Relaxed surfaces of Fe (Im-3m)

Miller indices refer to the conventional cell with roughly a = 2.9 Å. A slab's termination, or an adsorbate's site, needn't be the most stable one. Unless it was free, the lattice is the bulk crystal's, which may come from another functional.

A (110) slab (Fe4, net moment 10.3 μB), relaxed in RPBE:
4
Lattice="2.4778 0 0 -0.8259 2.3361 0 0 0 20.2093" pbc="T T F"
Fe 0 0 7.048
Fe 0.826 1.168 9.076
Fe 0 0 11.133
Fe 0.826 1.168 13.161

A (110) slab with C added as an adsorbate (CFe16, net moment 38.8 μB), relaxed in RPBE with the first 8 atoms held:
17
Lattice="4.9555 0 0 -1.6518 4.6721 0 0 0 20.2093" pbc="T T F"
Fe 0 0 5.798
Fe 2.478 0 5.798
Fe -0.826 2.336 5.798
Fe 1.652 2.336 5.798
Fe 0.826 1.168 7.826
Fe 3.304 1.168 7.826
Fe 0 3.504 7.826
Fe 2.478 3.504 7.826
Fe 1.652 2.336 9.824
Fe 0 0 9.912
Fe 2.478 0 9.907
Fe -0.826 2.336 9.907
Fe 0.974 1.377 11.888
Fe 2.33 3.295 11.888
Fe 3.412 1.091 11.954
Fe -0.109 3.581 11.954
C 0 0 12.49

A (110) slab with O added as an adsorbate (Fe16O, net moment 40.5 μB), relaxed in RPBE with the first 8 atoms held:
17
Lattice="4.9555 0 0 -1.6518 4.6721 0 0 0 20.2093" pbc="T T F"
Fe 0 0 5.798
Fe 2.478 0 5.798
Fe -0.826 2.336 5.798
Fe 1.652 2.336 5.798
Fe 0.826 1.168 7.826
Fe 3.304 1.168 7.826
Fe 0 3.504 7.826
Fe 2.478 3.504 7.826
Fe 0 0 9.861
Fe 2.478 0 9.896
Fe -0.826 2.336 9.896
Fe 1.652 2.336 9.873
Fe 0.877 1.24 11.902
Fe 2.427 3.432 11.902
Fe 3.338 1.144 11.956
Fe -0.034 3.528 11.956
O 0 0 12.975

A (110) slab with O added as an adsorbate (Fe16O, net moment 40.2 μB), relaxed in RPBE with the first 8 atoms held:
17
Lattice="4.9555 0 0 -1.6518 4.6721 0 0 0 20.2093" pbc="T T F"
Fe 0 0 5.798
Fe 2.478 0 5.798
Fe -0.826 2.336 5.798
Fe 1.652 2.336 5.798
Fe 0.826 1.168 7.826
Fe 3.304 1.168 7.826
Fe 0 3.504 7.826
Fe 2.478 3.504 7.826
Fe 2.477 0.011 9.877
Fe 4.953 0.002 9.873
Fe 1.652 2.336 9.902
Fe 4.119 2.333 9.877
Fe 0.003 3.502 11.83
Fe 0.793 1.197 11.94
Fe 2.439 3.525 11.94
Fe 3.221 1.226 11.961
O 4.511 0.314 13.034

A (110) slab (Fe16, net moment 41.2 μB), relaxed in RPBE with the first 8 atoms held:
16
Lattice="4.9555 0 0 -1.6518 4.6721 0 0 0 20.2093" pbc="T T F"
Fe 0 0 5.798
Fe 2.478 0 5.798
Fe -0.826 2.336 5.798
Fe 1.652 2.336 5.798
Fe 0.826 1.168 7.826
Fe 3.304 1.168 7.826
Fe 0 3.504 7.826
Fe 2.478 3.504 7.826
Fe 2.476 0.002 9.888
Fe 4.953 0.002 9.889
Fe 1.649 2.338 9.888
Fe 4.127 2.337 9.888
Fe 0.824 1.174 11.918
Fe 3.301 1.17 11.921
Fe -0.005 3.508 11.913
Fe 2.472 3.504 11.918
